Relaxed surfaces of NiPd7 (Fm-3m)

Miller indices refer to the conventional cell with roughly a = 7.8 Å. A slab's termination, or an adsorbate's site, needn't be the most stable one. Unless it was free, the lattice is the bulk crystal's, which may come from another functional.

A (111) slab (2 Ni and 14 Pd atoms, net moment 7.6 μB), relaxed in r2SCAN with the first 8 atoms held:
16
Lattice="5.4778 0 0 -2.7389 4.7439 0 0 0 20.989" pbc="T T F"
Pd 1.349 0.779 5.928
Pd 4.128 0.779 5.928
Pd 0 3.163 5.858
Pd 2.739 3.186 5.928
Ni 0 0 8.126
Pd 2.739 0 8.126
Pd -1.369 2.372 8.126
Pd 1.369 2.372 8.126
Pd 0 1.571 10.336
Pd -1.378 3.958 10.336
Pd 1.378 3.958 10.336
Pd 2.739 1.581 10.367
Ni 0 3.163 12.465
Pd 1.369 0.79 12.608
Pd 4.109 0.79 12.608
Pd 2.739 3.163 12.608

A (111) slab (2 Ni and 14 Pd atoms, net moment 7.7 μB), relaxed in r2SCAN with the first 8 atoms held:
16
Lattice="5.4778 0 0 -2.7389 4.7439 0 0 0 20.989" pbc="T T F"
Pd 1.371 0.791 5.866
Pd 4.107 0.791 5.866
Pd 2.739 3.161 5.866
Ni 0 3.163 5.996
Pd 0 1.581 8.126
Pd 2.739 1.581 8.126
Pd -1.369 3.953 8.126
Pd 1.369 3.953 8.126
Pd -1.369 2.372 10.338
Pd 1.369 2.372 10.338
Pd 0 4.743 10.338
Ni 0 0 10.411
Pd 1.352 0.781 12.549
Pd 4.126 0.781 12.549
Pd 2.739 3.182 12.549
Pd 0 3.163 12.606

A (111) slab with H added as an adsorbate (1 H, 6 Ni and 42 Pd atoms, net moment 20.6 μB), relaxed in r2SCAN with the first 24 atoms held:
49
Lattice="0 9.4879 0 -8.2168 4.7439 0 0 0 20.989" pbc="T T F"
Pd -1.349 0.779 5.928
Pd -5.478 3.163 5.858
Pd -2.739 3.186 5.928
Pd 0 3.163 5.858
Pd -6.867 5.523 5.928
Pd -4.088 5.523 5.928
Pd -1.39 5.523 5.928
Pd -5.478 7.93 5.928
Pd -2.739 7.907 5.858
Pd 0 7.93 5.928
Pd -6.827 10.267 5.928
Pd -4.128 10.267 5.928
Ni 0 0 8.126
Pd -4.108 2.372 8.126
Pd -1.369 2.372 8.126
Pd -5.478 4.744 8.126
Ni -2.739 4.744 8.126
Pd 0 4.744 8.126
Pd -6.847 7.116 8.126
Pd -4.108 7.116 8.126
Pd -1.369 7.116 8.126
Ni -5.478 9.488 8.126
Pd -2.739 9.488 8.126
Pd -6.847 11.86 8.126
Pd -4.099 3.959 10.338
Pd -1.379 3.958 10.338
Pd -2.739 6.314 10.338
Pd -6.838 8.702 10.338
Pd -4.118 8.703 10.338
Pd -5.478 11.058 10.338
Pd -2.735 1.579 10.375
Pd 0 1.572 10.351
Pd -6.856 3.958 10.351
Pd -5.482 6.323 10.375
Pd 0 6.33 10.375
Pd -1.361 8.702 10.351
Ni -5.458 3.151 12.474
Ni 0 3.185 12.474
Ni -2.758 7.895 12.474
Pd -1.397 0.807 12.637
Pd -2.774 3.169 12.614
Pd -1.358 5.501 12.614
Pd -6.82 5.551 12.637
Pd -4.085 5.562 12.614
Pd -5.443 7.913 12.614
Pd 0 7.875 12.637
Pd -6.859 10.245 12.614
Pd -4.132 10.306 12.614
H 0 0 13.441

A (111) slab with H added as an adsorbate (1 H, 6 Ni and 42 Pd atoms, net moment 20.1 μB), relaxed in r2SCAN with the first 24 atoms held:
49
Lattice="0 9.4879 0 -8.2168 4.7439 0 0 0 20.989" pbc="T T F"
Pd -1.371 0.791 5.866
Pd -2.739 3.161 5.866
Pd -6.846 5.535 5.866
Pd -4.11 5.535 5.866
Pd -1.368 5.535 5.866
Pd -5.478 7.905 5.866
Pd 0 7.905 5.866
Pd -6.849 10.279 5.866
Pd -4.107 10.279 5.866
Ni -5.478 3.163 5.996
Ni 0 3.163 5.996
Ni -2.739 7.907 5.996
Pd -2.739 1.581 8.126
Pd 0 1.581 8.126
Pd -6.847 3.953 8.126
Pd -4.108 3.953 8.126
Pd -1.369 3.953 8.126
Pd -5.478 6.325 8.126
Pd -2.739 6.325 8.126
Pd 0 6.325 8.126
Pd -6.847 8.697 8.126
Pd -4.108 8.697 8.126
Pd -1.369 8.697 8.126
Pd -5.478 11.069 8.126
Pd -4.108 2.379 10.341
Pd 0 4.735 10.348
Pd -5.483 4.751 10.347
Pd -4.109 7.123 10.341
Pd -1.369 7.115 10.338
Pd -2.734 9.495 10.347
Pd -6.848 11.859 10.338
Pd -1.368 2.368 10.355
Ni -2.737 4.747 10.427
Pd -6.849 7.112 10.355
Ni -5.48 9.491 10.427
Ni 0 9.481 10.427
Pd -5.477 3.168 12.607
Pd -2.75 3.198 12.562
Pd 0 3.201 12.645
Pd -6.837 5.518 12.601
Pd -4.09 5.537 12.558
Pd -1.391 5.537 12.556
Pd -5.467 7.942 12.562
Pd -2.74 7.912 12.607
Pd 0 7.92 12.557
Pd -6.826 10.281 12.556
Pd -4.126 10.281 12.558
Pd -1.38 10.262 12.601
H 0 1.607 13.42

A (111) slab with H added as an adsorbate (1 H, 6 Ni and 42 Pd atoms, net moment 20.4 μB), relaxed in r2SCAN with the first 24 atoms held:
49
Lattice="0 9.4879 0 -8.2168 4.7439 0 0 0 20.989" pbc="T T F"
Pd -1.349 0.779 5.928
Pd -5.478 3.163 5.858
Pd -2.739 3.186 5.928
Pd 0 3.163 5.858
Pd -6.867 5.523 5.928
Pd -4.088 5.523 5.928
Pd -1.39 5.523 5.928
Pd -5.478 7.93 5.928
Pd -2.739 7.907 5.858
Pd 0 7.93 5.928
Pd -6.827 10.267 5.928
Pd -4.128 10.267 5.928
Ni 0 0 8.126
Pd -4.108 2.372 8.126
Pd -1.369 2.372 8.126
Pd -5.478 4.744 8.126
Ni -2.739 4.744 8.126
Pd 0 4.744 8.126
Pd -6.847 7.116 8.126
Pd -4.108 7.116 8.126
Pd -1.369 7.116 8.126
Ni -5.478 9.488 8.126
Pd -2.739 9.488 8.126
Pd -6.847 11.86 8.126
Pd -0.001 1.566 10.342
Pd -6.847 3.953 10.345
Pd -4.094 3.96 10.342
Pd -1.384 3.96 10.342
Pd -2.739 6.326 10.345
Pd -6.848 8.697 10.345
Pd -4.122 8.706 10.342
Pd -1.356 8.706 10.342
Pd -5.477 11.053 10.342
Pd -2.739 1.581 10.389
Pd -5.478 6.325 10.371
Pd 0 6.325 10.371
Ni -5.512 3.182 12.462
Ni -8.183 7.926 12.462
Ni -2.739 7.867 12.462
Pd -6.822 5.503 12.617
Pd -4.094 5.572 12.617
Pd -1.384 5.572 12.617
Pd -5.517 7.901 12.617
Pd -6.872 10.247 12.617
Pd -8.177 12.645 12.617
Pd -1.344 0.776 12.654
Pd -2.739 3.193 12.654
Pd -4.134 10.264 12.654
H -2.739 1.581 13.443

A (111) slab with S added as an adsorbate (6 Ni, 42 Pd and 1 S atoms, net moment 19.8 μB), relaxed in r2SCAN with the first 24 atoms held:
49
Lattice="0 9.4879 0 -8.2168 4.7439 0 0 0 20.989" pbc="T T F"
Pd -1.349 0.779 5.928
Pd -5.478 3.163 5.858
Pd -2.739 3.186 5.928
Pd 0 3.163 5.858
Pd -6.867 5.523 5.928
Pd -4.088 5.523 5.928
Pd -1.39 5.523 5.928
Pd -5.478 7.93 5.928
Pd -2.739 7.907 5.858
Pd 0 7.93 5.928
Pd -6.827 10.267 5.928
Pd -4.128 10.267 5.928
Ni 0 0 8.126
Pd -4.108 2.372 8.126
Pd -1.369 2.372 8.126
Pd -5.478 4.744 8.126
Ni -2.739 4.744 8.126
Pd 0 4.744 8.126
Pd -6.847 7.116 8.126
Pd -4.108 7.116 8.126
Pd -1.369 7.116 8.126
Ni -5.478 9.488 8.126
Pd -2.739 9.488 8.126
Pd -6.847 11.86 8.126
Pd -6.85 3.955 10.342
Pd -4.1 3.954 10.34
Pd -8.213 6.311 10.34
Pd -2.735 6.312 10.343
Pd -6.834 8.7 10.343
Pd -1.355 8.701 10.34
Pd -5.474 11.061 10.34
Pd -2.738 1.581 10.383
Pd -1.373 3.947 10.36
Pd -5.472 6.324 10.368
Pd -4.104 8.703 10.36
Pd -8.213 11.065 10.368
Ni -5.577 3.22 12.488
Ni -8.174 7.917 12.47
Ni -2.727 7.864 12.47
Pd -1.346 0.777 12.618
Pd -6.84 5.515 12.612
Pd -4.088 5.581 12.628
Pd -1.363 5.585 12.613
Pd -5.518 7.876 12.613
Pd -6.877 10.238 12.628
Pd -8.196 12.654 12.612
Pd -2.659 3.215 12.659
Pd -4.114 10.183 12.659
S -4.317 2.492 14.019

A (111) slab with S added as an adsorbate (6 Ni, 42 Pd and 1 S atoms, net moment 19.9 μB), relaxed in r2SCAN with the first 24 atoms held:
49
Lattice="0 9.4879 0 -8.2168 4.7439 0 0 0 20.989" pbc="T T F"
Pd -1.349 0.779 5.928
Pd -5.478 3.163 5.858
Pd -2.739 3.186 5.928
Pd 0 3.163 5.858
Pd -6.867 5.523 5.928
Pd -4.088 5.523 5.928
Pd -1.39 5.523 5.928
Pd -5.478 7.93 5.928
Pd -2.739 7.907 5.858
Pd 0 7.93 5.928
Pd -6.827 10.267 5.928
Pd -4.128 10.267 5.928
Ni 0 0 8.126
Pd -4.108 2.372 8.126
Pd -1.369 2.372 8.126
Pd -5.478 4.744 8.126
Ni -2.739 4.744 8.126
Pd 0 4.744 8.126
Pd -6.847 7.116 8.126
Pd -4.108 7.116 8.126
Pd -1.369 7.116 8.126
Ni -5.478 9.488 8.126
Pd -2.739 9.488 8.126
Pd -6.847 11.86 8.126
Pd -6.859 3.96 10.331
Pd -4.105 3.962 10.339
Pd -1.381 3.958 10.339
Pd -2.741 6.312 10.338
Pd -6.837 8.705 10.338
Pd -4.118 8.705 10.339
Pd -5.484 11.062 10.339
Pd -2.743 1.584 10.364
Pd -8.214 6.321 10.362
Pd -5.48 6.327 10.377
Pd -0.003 6.326 10.377
Pd -1.365 8.696 10.362
Ni -5.365 3.097 12.483
Ni -0.018 3.195 12.476
Ni -2.776 7.906 12.476
Pd -1.396 0.806 12.604
Pd -2.727 3.159 12.616
Pd -4.078 5.549 12.617
Pd -1.362 5.497 12.617
Pd -5.442 7.919 12.617
Pd -6.844 10.245 12.617
Pd -4.1 10.27 12.616
Pd -6.857 5.61 12.664
Pd -0.07 7.878 12.664
S -6.589 3.804 14.012

A (111) slab with S added as an adsorbate (6 Ni, 42 Pd and 1 S atoms, net moment 20.4 μB), relaxed in r2SCAN with the first 24 atoms held:
49
Lattice="0 9.4879 0 -8.2168 4.7439 0 0 0 20.989" pbc="T T F"
Pd -1.349 0.779 5.928
Pd -5.478 3.163 5.858
Pd -2.739 3.186 5.928
Pd 0 3.163 5.858
Pd -6.867 5.523 5.928
Pd -4.088 5.523 5.928
Pd -1.39 5.523 5.928
Pd -5.478 7.93 5.928
Pd -2.739 7.907 5.858
Pd 0 7.93 5.928
Pd -6.827 10.267 5.928
Pd -4.128 10.267 5.928
Ni 0 0 8.126
Pd -4.108 2.372 8.126
Pd -1.369 2.372 8.126
Pd -5.478 4.744 8.126
Ni -2.739 4.744 8.126
Pd 0 4.744 8.126
Pd -6.847 7.116 8.126
Pd -4.108 7.116 8.126
Pd -1.369 7.116 8.126
Ni -5.478 9.488 8.126
Pd -2.739 9.488 8.126
Pd -6.847 11.86 8.126
Pd -0.004 1.571 10.339
Pd -6.855 3.963 10.338
Pd -4.101 3.963 10.338
Pd -1.382 3.956 10.337
Pd -2.734 6.314 10.339
Pd -1.357 8.7 10.337
Pd -5.478 6.337 10.391
Pd -6.836 8.704 10.352
Pd -4.119 8.704 10.352
Pd -8.207 11.063 10.392
Pd -5.478 11.056 10.352
Pd -2.749 11.063 10.392
Ni -0.039 3.134 12.467
Ni -5.478 3.209 12.467
Ni -2.7 7.878 12.467
Pd -1.35 0.792 12.616
Pd -2.734 3.178 12.616
Pd -6.856 5.52 12.616
Pd -4.099 5.52 12.616
Pd -1.389 5.536 12.616
Pd -0.005 7.922 12.616
Pd -5.478 7.833 12.672
Pd -6.912 10.312 12.673
Pd -4.044 10.312 12.673
S -5.478 9.487 14.184

A (111) slab (3 Ni and 21 Pd atoms, net moment 11.1 μB), relaxed in r2SCAN with the first 8 atoms held:
24
Lattice="5.4778 0 0 -2.7389 4.7439 0 0 0 25.4616" pbc="T T F"
Pd 0 0 11.613
Pd 2.739 0 11.613
Pd -1.369 2.372 11.613
Pd 1.369 2.372 11.613
Pd 0 1.581 13.849
Ni 2.739 1.581 13.849
Pd -1.369 3.953 13.849
Pd 1.369 3.953 13.849
Pd 2.739 1.581 7.114
Pd 0 1.602 7.173
Pd -1.352 3.943 7.173
Pd 1.352 3.943 7.173
Ni 0 3.163 9.315
Pd 1.371 0.791 9.391
Pd 4.107 0.791 9.391
Pd 2.739 3.161 9.391
Pd 1.375 0.794 16.081
Pd 4.103 0.794 16.081
Pd 0 3.163 16.096
Pd 2.739 3.156 16.081
Ni 0 0 18.208
Pd -1.369 2.372 18.353
Pd 1.369 2.372 18.353
Pd 0 4.743 18.353

A (100) slab (3 Ni and 21 Pd atoms, net moment 10.8 μB), relaxed in r2SCAN with the first 8 atoms held:
24
Lattice="5.4778 0 0 0 5.4778 0 0 0 23.9635" pbc="T T F"
Pd 1.369 1.369 11.013
Pd 4.108 1.369 11.013
Pd 1.369 4.108 11.013
Pd 4.108 4.108 11.013
Pd 0 0 12.95
Pd 2.739 0 12.95
Pd 0 2.739 12.95
Ni 2.739 2.739 12.95
Pd 1.343 1.343 7.193
Pd 4.135 1.343 7.193
Pd 1.343 4.135 7.193
Pd 4.135 4.135 7.193
Ni 0 0 9.082
Pd 2.739 0 9.094
Pd 0 2.739 9.094
Pd 2.739 2.739 9.068
Pd 1.383 1.383 14.884
Pd 4.095 1.383 14.884
Pd 1.383 4.095 14.884
Pd 4.095 4.095 14.884
Ni 0 0 16.53
Pd 2.739 0 16.814
Pd 0 2.739 16.814
Pd 2.739 2.739 16.855

A (331) slab (6 Ni and 42 Pd atoms, net moment 21.8 μB), relaxed in r2SCAN with the first 20 atoms held:
48
Lattice="5.4778 0 0 2.7389 11.9387 0 0 0 24.9435" pbc="T T F"
Pd 1.369 2.199 10.694
Pd 4.108 2.199 10.694
Pd 2.739 8.169 10.694
Pd 5.478 8.169 10.694
Ni 2.739 4.398 11.583
Pd 5.478 4.398 11.583
Pd 4.108 10.368 11.583
Pd 6.847 10.368 11.583
Pd 2.739 0.628 12.472
Pd 5.478 0.628 12.472
Pd 4.108 6.598 12.472
Pd 6.847 6.598 12.472
Pd 1.369 2.828 13.36
Pd 4.108 2.828 13.36
Pd 2.739 8.797 13.36
Ni 5.478 8.797 13.36
Pd 2.739 5.027 14.249
Pd 5.478 5.027 14.249
Pd 4.108 10.996 14.249
Pd 6.847 10.996 14.249
Pd 5.478 11.374 7.212
Pd 2.739 11.38 7.336
Pd 1.361 1.616 8.063
Pd 4.117 1.616 8.063
Pd 2.739 7.52 8.076
Ni 5.478 7.583 8.3
Pd 5.478 3.79 8.876
Pd 4.117 9.692 8.856
Pd 6.839 9.692 8.856
Pd 2.739 3.798 8.963
Ni 5.478 0.032 9.79
Pd 1.367 5.941 9.758
Pd 4.111 5.941 9.758
Pd 5.478 11.919 9.816
Ni 5.478 1.299 15.143
Pd 4.125 7.28 15.094
Pd 6.831 7.28 15.094
Pd 2.739 1.331 15.152
Pd 1.373 3.444 16.073
Pd 4.105 3.444 16.073
Pd 2.739 9.466 16.121
Pd 5.478 9.464 16.073
Ni 2.739 5.669 16.782
Pd 4.076 11.752 16.798
Pd 6.88 11.752 16.798
Pd 5.478 5.569 16.892
Pd 4.082 7.689 17.708
Pd 6.874 7.689 17.708

A (110) slab (4 Ni and 28 Pd atoms, net moment 14.8 μB), relaxed in r2SCAN with the first 16 atoms held:
32
Lattice="5.4778 0 0 0 7.7468 0 0 0 23.8662" pbc="T T F"
Pd 1.369 1.937 9.879
Pd 4.108 1.937 9.879
Pd 1.369 5.81 9.879
Pd 4.108 5.81 9.879
Pd 0 0 11.248
Pd 2.739 0 11.248
Pd 0 3.873 11.248
Ni 2.739 3.873 11.248
Pd 1.369 1.937 12.618
Pd 4.108 1.937 12.618
Pd 1.369 5.81 12.618
Pd 4.108 5.81 12.618
Ni 0 0 13.987
Pd 2.739 0 13.987
Pd 0 3.873 13.987
Pd 2.739 3.873 13.987
Pd 1.34 1.834 7.215
Pd 4.138 1.834 7.215
Pd 1.34 5.913 7.215
Pd 4.138 5.913 7.215
Pd 0 3.873 8.417
Ni 0 0 8.49
Pd 2.739 0 8.517
Pd 2.739 3.873 8.465
Pd 1.377 1.958 15.411
Pd 4.101 1.958 15.411
Pd 1.377 5.788 15.411
Pd 4.101 5.788 15.411
Pd 0 0 16.542
Ni 2.739 3.873 16.456
Pd 2.739 0 16.674
Pd 0 3.873 16.691
